Relaxed structures from a DFT study of atomic H adsorbed on hydroxylated β-Ga2O3(010), with 5.8 terminal OH and 5.8 bridging OH per nm²

They can include metastable forms and reference structures, such as a clean host or a free molecule. Learned potentials proposed many of the starting structures, and made any amorphous part.

A slab (Ga48H33O88, net moment 1 μB), relaxed in r2SCAN+rVV10 with the first 64 atoms held:
169
Lattice="11.595 0 0 -2.9132 11.8541 0 0 0 29" pbc="T T F"
H 0.086 2.013 5
H 5.877 2.017 5.003
H 3.481 5.823 5.08
H 9.279 5.826 5.08
H 0.776 6.104 5.14
H 6.575 6.106 5.142
H 3.143 9.469 5.338
H 8.938 9.467 5.337
O 2.661 6.245 5.365
O 8.458 6.245 5.366
O -0.102 5.953 5.536
O 5.697 5.956 5.538
O 2.764 10.25 5.752
O 8.56 10.249 5.751
O -0.211 1.915 5.909
O 5.583 1.913 5.912
H -0.789 7.461 6.334
H 5.008 7.463 6.335
H 4.661 0.448 6.402
H 10.461 0.448 6.402
H -1.98 11.414 6.382
H 3.818 11.414 6.382
H 4.384 3.201 6.571
H 10.173 3.206 6.567
Ga 0.117 4.928 7.009
Ga 5.914 4.929 7.009
Ga 2.827 6.977 6.999
Ga 8.624 6.977 7
O 1.466 0.061 7.066
O 7.263 0.061 7.067
O -1.32 7.886 7.054
O 4.476 7.888 7.054
O 1.3 11.826 7.138
O 7.098 11.827 7.137
O 1.547 3.789 7.156
O 7.344 3.789 7.156
O 4.306 3.982 7.152
O 10.102 3.982 7.155
O 1.374 8.075 7.207
O 7.172 8.075 7.207
Ga 1.709 9.922 7.244
Ga 7.506 9.922 7.244
Ga 1.116 1.959 7.26
Ga 6.912 1.959 7.261
Ga 2.921 4.041 8.534
Ga 8.717 4.042 8.535
Ga 4.236 1.048 8.644
Ga 10.034 1.049 8.644
O 2.686 2.036 8.598
O 8.483 2.036 8.598
O 0.06 5.902 8.586
O 5.857 5.903 8.587
O 2.857 5.961 8.554
O 8.654 5.961 8.554
Ga -0.029 7.827 8.558
Ga 5.768 7.827 8.558
O 0.17 9.835 8.603
O 5.967 9.835 8.604
Ga -1.381 10.825 8.586
Ga 4.416 10.825 8.587
O 2.834 9.941 8.747
O 8.632 9.941 8.747
O 0.025 1.931 8.768
O 5.823 1.93 8.769
O -1.297 7.885 10.047
O 4.502 7.885 10.044
O 1.546 3.844 10.148
O 4.158 3.97 10.054
O 9.953 3.982 10.056
Ga -0.029 4.844 10.073
Ga 5.766 4.843 10.075
Ga 2.896 7.003 10.066
Ga 8.692 7 10.074
O 7.125 8.015 10.15
O 4.275 0.04 10.19
O 10.07 0.048 10.194
Ga 1.324 1.873 10.212
Ga 7.123 1.874 10.218
O 7.343 3.85 10.15
O 1.327 8.013 10.156
Ga 1.555 9.985 10.21
Ga 7.348 9.993 10.207
O -1.398 11.819 10.158
O 4.392 11.819 10.164
Ga 2.999 4.03 11.562
Ga 8.791 4.049 11.564
O 0.05 5.91 11.585
O 2.819 5.946 11.585
O 5.84 5.904 11.59
O 8.614 5.964 11.608
Ga -0.142 7.824 11.568
Ga 5.671 7.822 11.557
Ga 4.361 1.054 11.721
Ga 10.147 1.063 11.735
O 0.17 1.922 11.748
O 2.781 2.051 11.688
O 8.571 2.069 11.683
O 0.095 9.798 11.679
O 5.888 9.804 11.671
Ga -1.476 10.812 11.699
Ga 4.316 10.815 11.715
O 5.966 1.932 11.764
O 2.704 9.941 11.758
O 8.507 9.94 11.754
O 4.294 4.003 13.04
O 10.079 4.006 13.027
O 4.377 7.847 13.025
Ga 0.074 4.891 13.097
Ga 5.872 4.917 13.122
Ga 2.799 6.942 13.114
O -1.409 7.858 13.051
Ga 1.4 1.904 13.25
O 1.634 3.906 13.188
O 7.418 3.914 13.224
Ga 8.6 6.963 13.151
O 1.261 7.948 13.216
O 7.038 7.947 13.18
Ga 1.456 9.938 13.249
Ga 7.242 9.958 13.227
O 4.299 0.017 13.271
O 10.07 0.033 13.269
Ga 7.227 1.913 13.253
O -1.421 11.829 13.266
O 4.353 11.847 13.266
Ga 3.174 4.002 14.526
Ga 8.993 4.003 14.54
Ga 5.495 7.877 14.514
O 0.1 5.936 14.636
Ga -0.288 7.831 14.557
O 0.069 9.693 14.643
O 5.871 9.709 14.632
Ga 4.223 1.082 14.745
O 0.048 1.965 14.677
O 2.765 2.162 14.68
O 8.58 2.157 14.674
O 2.829 5.885 14.674
O 8.641 5.901 14.705
O 5.865 5.987 14.671
Ga -1.419 10.746 14.749
Ga 10.028 1.031 14.828
O 5.862 1.938 14.768
O 2.788 9.949 14.77
O 8.533 9.879 14.771
Ga 4.448 10.851 14.814
H -0.041 2.771 15.222
H 5.716 2.783 15.246
H 2.951 9.095 15.223
H -0.365 5.443 15.355
H 5.395 5.484 15.379
H 3.299 6.396 15.378
H 9.182 6.406 15.381
H 8.01 10.346 15.472
O 10.332 4.042 15.89
O 4.509 4.056 15.893
O 4.168 7.802 15.883
O -1.348 7.525 16.058
O 10.311 0.003 16.299
H 7.198 0.771 16.294
H 1.591 11.099 16.252
O 4.066 0.108 16.36
H -1.77 8.314 16.412
O -1.219 11.479 16.433
O 4.591 11.715 16.395
H 0.069 11.785 16.516
H 0.982 0.225 16.69
H 6.518 11.681 16.68
H 4.213 3.889 16.792
H 10.034 4.02 16.803
H 4.449 8.045 16.77

A slab (Ga48H33O88, net moment 1 μB), relaxed in r2SCAN+rVV10 with the first 64 atoms held:
169
Lattice="11.595 0 0 -2.9132 11.8541 0 0 0 29" pbc="T T F"
H 0.086 2.013 5
H 5.877 2.017 5.003
H 3.481 5.823 5.08
H 9.279 5.826 5.08
H 0.776 6.104 5.14
H 6.575 6.106 5.142
H 3.143 9.469 5.338
H 8.938 9.467 5.337
O 2.661 6.245 5.365
O 8.458 6.245 5.366
O -0.102 5.953 5.536
O 5.697 5.956 5.538
O 2.764 10.25 5.752
O 8.56 10.249 5.751
O -0.211 1.915 5.909
O 5.583 1.913 5.912
H -0.789 7.461 6.334
H 5.008 7.463 6.335
H 4.661 0.448 6.402
H 10.461 0.448 6.402
H -1.98 11.414 6.382
H 3.818 11.414 6.382
H 4.384 3.201 6.571
H 10.173 3.206 6.567
Ga 0.117 4.928 7.009
Ga 5.914 4.929 7.009
Ga 2.827 6.977 6.999
Ga 8.624 6.977 7
O 1.466 0.061 7.066
O 7.263 0.061 7.067
O -1.32 7.886 7.054
O 4.476 7.888 7.054
O 1.3 11.826 7.138
O 7.098 11.827 7.137
O 1.547 3.789 7.156
O 7.344 3.789 7.156
O 4.306 3.982 7.152
O 10.102 3.982 7.155
O 1.374 8.075 7.207
O 7.172 8.075 7.207
Ga 1.709 9.922 7.244
Ga 7.506 9.922 7.244
Ga 1.116 1.959 7.26
Ga 6.912 1.959 7.261
Ga 2.921 4.041 8.534
Ga 8.717 4.042 8.535
Ga 4.236 1.048 8.644
Ga 10.034 1.049 8.644
O 2.686 2.036 8.598
O 8.483 2.036 8.598
O 0.06 5.902 8.586
O 5.857 5.903 8.587
O 2.857 5.961 8.554
O 8.654 5.961 8.554
Ga -0.029 7.827 8.558
Ga 5.768 7.827 8.558
O 0.17 9.835 8.603
O 5.967 9.835 8.604
Ga -1.381 10.825 8.586
Ga 4.416 10.825 8.587
O 2.834 9.941 8.747
O 8.632 9.941 8.747
O 0.025 1.931 8.768
O 5.823 1.93 8.769
O -1.297 7.881 10.047
O 4.5 7.886 10.049
O 1.548 3.848 10.147
O 4.155 3.977 10.055
O 9.953 3.977 10.055
Ga -0.03 4.841 10.07
Ga 5.765 4.843 10.072
Ga 2.895 6.997 10.077
Ga 8.692 6.997 10.077
O 4.278 0.043 10.193
O 10.071 0.04 10.19
Ga 1.327 1.874 10.212
Ga 7.122 1.877 10.215
O 7.342 3.848 10.151
O 1.327 8.013 10.156
O 7.123 8.011 10.154
Ga 1.551 9.986 10.212
Ga 7.352 9.984 10.203
O -1.402 11.819 10.159
O 4.397 11.823 10.154
Ga 2.997 4.043 11.566
Ga 8.796 4.041 11.565
O 0.052 5.904 11.581
O 5.837 5.904 11.585
O 2.826 5.961 11.613
O 8.611 5.956 11.609
Ga -0.137 7.819 11.569
Ga 5.659 7.819 11.569
Ga 4.355 1.056 11.734
Ga 10.154 1.058 11.722
O 2.778 2.056 11.678
O 8.575 2.057 11.681
O 0.091 9.8 11.674
O 5.888 9.801 11.676
O 8.507 9.933 11.75
Ga -1.478 10.813 11.704
Ga 4.312 10.808 11.684
O 0.169 1.93 11.751
O 5.97 1.921 11.761
O 2.702 9.94 11.768
O 4.3 3.974 13.027
O 10.088 3.995 13.031
O -1.408 7.846 13.043
Ga 0.082 4.89 13.095
Ga 5.875 4.89 13.097
O 4.383 7.87 13.054
Ga 1.431 1.91 13.236
Ga 7.216 1.906 13.249
O 1.644 3.904 13.194
O 7.428 3.9 13.208
Ga 2.802 6.959 13.156
Ga 8.601 6.958 13.15
O 7.038 7.945 13.192
O 1.253 7.96 13.21
Ga 7.246 9.939 13.218
Ga 1.425 9.953 13.248
O 4.369 11.828 13.25
O 4.275 0.026 13.269
O 10.078 0.021 13.264
O -1.448 11.839 13.259
Ga 3.204 3.991 14.533
Ga 8.985 4.007 14.533
O 0.118 5.947 14.624
O 5.912 5.937 14.636
Ga -0.292 7.845 14.552
Ga 5.512 7.822 14.552
O 0.026 9.705 14.636
O 0.075 1.988 14.711
O 2.781 2.146 14.683
O 8.579 2.15 14.669
O 2.872 5.881 14.698
O 8.655 5.899 14.704
O 5.865 9.688 14.665
O 8.555 9.848 14.746
Ga 4.386 10.728 14.705
Ga 4.22 1.012 14.83
Ga 10.06 1.071 14.765
O 5.89 1.891 14.777
O 2.729 9.928 14.839
Ga -1.418 10.819 14.795
H 5.724 2.743 15.24
H -0.076 2.819 15.213
H 5.461 5.436 15.357
H -0.332 5.457 15.35
H 3.414 6.39 15.375
H 9.203 6.402 15.379
H 7.987 10.145 15.479
H 2.198 10.433 15.521
O 4.569 4.008 15.866
O 10.334 4.024 15.879
O 4.426 7.523 16.04
H 1.45 0.832 16.144
H 7.089 0.811 16.142
O -1.336 7.499 16.058
O 9.982 0.086 16.318
H 3.913 8.289 16.316
O 1.47 11.803 16.291
O 4.558 11.781 16.314
H -1.759 8.273 16.439
O -1.453 11.744 16.364
H 8.465 0.028 16.537
H 0.586 11.61 16.645
H 10.791 0.149 16.844
H 4.286 3.955 16.783
H 10.045 4.042 16.795

A slab (Ga48H33O88, net moment 1 μB), relaxed in r2SCAN+rVV10 with the first 64 atoms held:
169
Lattice="11.595 0 0 -2.9132 11.8541 0 0 0 29" pbc="T T F"
H 0.086 2.013 5
H 5.877 2.017 5.003
H 3.481 5.823 5.08
H 9.279 5.826 5.08
H 0.776 6.104 5.14
H 6.575 6.106 5.142
H 3.143 9.469 5.338
H 8.938 9.467 5.337
O 2.661 6.245 5.365
O 8.458 6.245 5.366
O -0.102 5.953 5.536
O 5.697 5.956 5.538
O 2.764 10.25 5.752
O 8.56 10.249 5.751
O -0.211 1.915 5.909
O 5.583 1.913 5.912
H -0.789 7.461 6.334
H 5.008 7.463 6.335
H 4.661 0.448 6.402
H 10.461 0.448 6.402
H -1.98 11.414 6.382
H 3.818 11.414 6.382
H 4.384 3.201 6.571
H 10.173 3.206 6.567
Ga 0.117 4.928 7.009
Ga 5.914 4.929 7.009
Ga 2.827 6.977 6.999
Ga 8.624 6.977 7
O 1.466 0.061 7.066
O 7.263 0.061 7.067
O -1.32 7.886 7.054
O 4.476 7.888 7.054
O 1.3 11.826 7.138
O 7.098 11.827 7.137
O 1.547 3.789 7.156
O 7.344 3.789 7.156
O 4.306 3.982 7.152
O 10.102 3.982 7.155
O 1.374 8.075 7.207
O 7.172 8.075 7.207
Ga 1.709 9.922 7.244
Ga 7.506 9.922 7.244
Ga 1.116 1.959 7.26
Ga 6.912 1.959 7.261
Ga 2.921 4.041 8.534
Ga 8.717 4.042 8.535
Ga 4.236 1.048 8.644
Ga 10.034 1.049 8.644
O 2.686 2.036 8.598
O 8.483 2.036 8.598
O 0.06 5.902 8.586
O 5.857 5.903 8.587
O 2.857 5.961 8.554
O 8.654 5.961 8.554
Ga -0.029 7.827 8.558
Ga 5.768 7.827 8.558
O 0.17 9.835 8.603
O 5.967 9.835 8.604
Ga -1.381 10.825 8.586
Ga 4.416 10.825 8.587
O 2.834 9.941 8.747
O 8.632 9.941 8.747
O 0.025 1.931 8.768
O 5.823 1.93 8.769
O -1.298 7.886 10.049
O 4.501 7.881 10.048
O 7.345 3.849 10.147
O 4.156 3.977 10.054
O 9.952 3.977 10.056
Ga -0.032 4.843 10.071
Ga 5.768 4.842 10.07
Ga 2.895 6.997 10.077
Ga 8.692 6.998 10.078
O 4.274 0.04 10.19
O 10.076 0.044 10.193
Ga 1.325 1.877 10.214
Ga 7.125 1.874 10.212
O 1.545 3.848 10.151
O 1.326 8.011 10.154
O 7.125 8.013 10.156
Ga 1.555 9.984 10.203
Ga 7.349 9.987 10.212
O -1.401 11.823 10.153
O 4.396 11.818 10.16
Ga 2.999 4.041 11.564
Ga 8.794 4.044 11.566
O 0.04 5.904 11.584
O 5.85 5.904 11.582
O 2.814 5.956 11.608
O 8.624 5.962 11.613
Ga -0.138 7.819 11.569
Ga 5.661 7.82 11.568
Ga 4.357 1.058 11.722
Ga 10.153 1.056 11.734
O 2.778 2.057 11.681
O 8.576 2.057 11.678
O 0.092 9.801 11.676
O 5.889 9.8 11.674
O 2.71 9.933 11.75
Ga -1.484 10.808 11.684
Ga 4.32 10.813 11.706
O 0.173 1.921 11.761
O 5.967 1.931 11.751
O 8.5 9.94 11.768
O 4.291 3.995 13.03
O 10.098 3.975 13.027
O 4.391 7.846 13.043
Ga 0.078 4.89 13.096
Ga 5.881 4.89 13.095
Ga 2.804 6.958 13.15
O -1.414 7.87 13.055
Ga 1.42 1.907 13.248
Ga 7.23 1.91 13.236
O 1.632 3.9 13.207
O 7.442 3.905 13.193
Ga 8.601 6.959 13.157
O 1.242 7.945 13.193
O 7.052 7.961 13.212
Ga 1.45 9.939 13.219
Ga 7.222 9.953 13.249
O -1.428 11.828 13.249
O 4.281 0.021 13.264
O 10.073 0.027 13.269
O 4.35 11.839 13.259
Ga 3.189 4.008 14.532
Ga 9.002 3.992 14.533
O 0.116 5.936 14.635
O 5.917 5.946 14.624
Ga -0.283 7.822 14.553
Ga 5.507 7.845 14.552
O 5.823 9.705 14.637
O 5.873 1.991 14.709
O 8.579 2.147 14.683
O 2.783 2.151 14.668
O 2.859 5.899 14.704
O 8.67 5.881 14.699
O 0.069 9.688 14.666
O 2.758 9.85 14.748
Ga -1.41 10.728 14.704
Ga 10.019 1.013 14.83
Ga 4.265 1.072 14.765
O 0.093 1.891 14.777
O 8.527 9.93 14.839
Ga 4.38 10.82 14.796
H -0.072 2.743 15.24
H 5.723 2.821 15.212
H 5.464 5.456 15.348
H -0.338 5.436 15.355
H 3.409 6.403 15.378
H 9.213 6.39 15.376
H 2.188 10.151 15.477
H 7.995 10.434 15.522
O 4.538 4.025 15.878
O 10.367 4.009 15.866
O -1.368 7.52 16.041
H 1.3 0.812 16.141
H 7.26 0.836 16.142
O 4.462 7.498 16.058
O 4.19 0.085 16.317
H -1.875 8.286 16.326
O -1.232 11.782 16.312
O 7.266 11.803 16.291
H 4.034 8.272 16.434
O 4.346 11.748 16.363
H 2.675 0.026 16.534
H 6.382 11.61 16.643
H 5 0.148 16.841
H 10.084 3.959 16.783
H 4.25 4.051 16.794
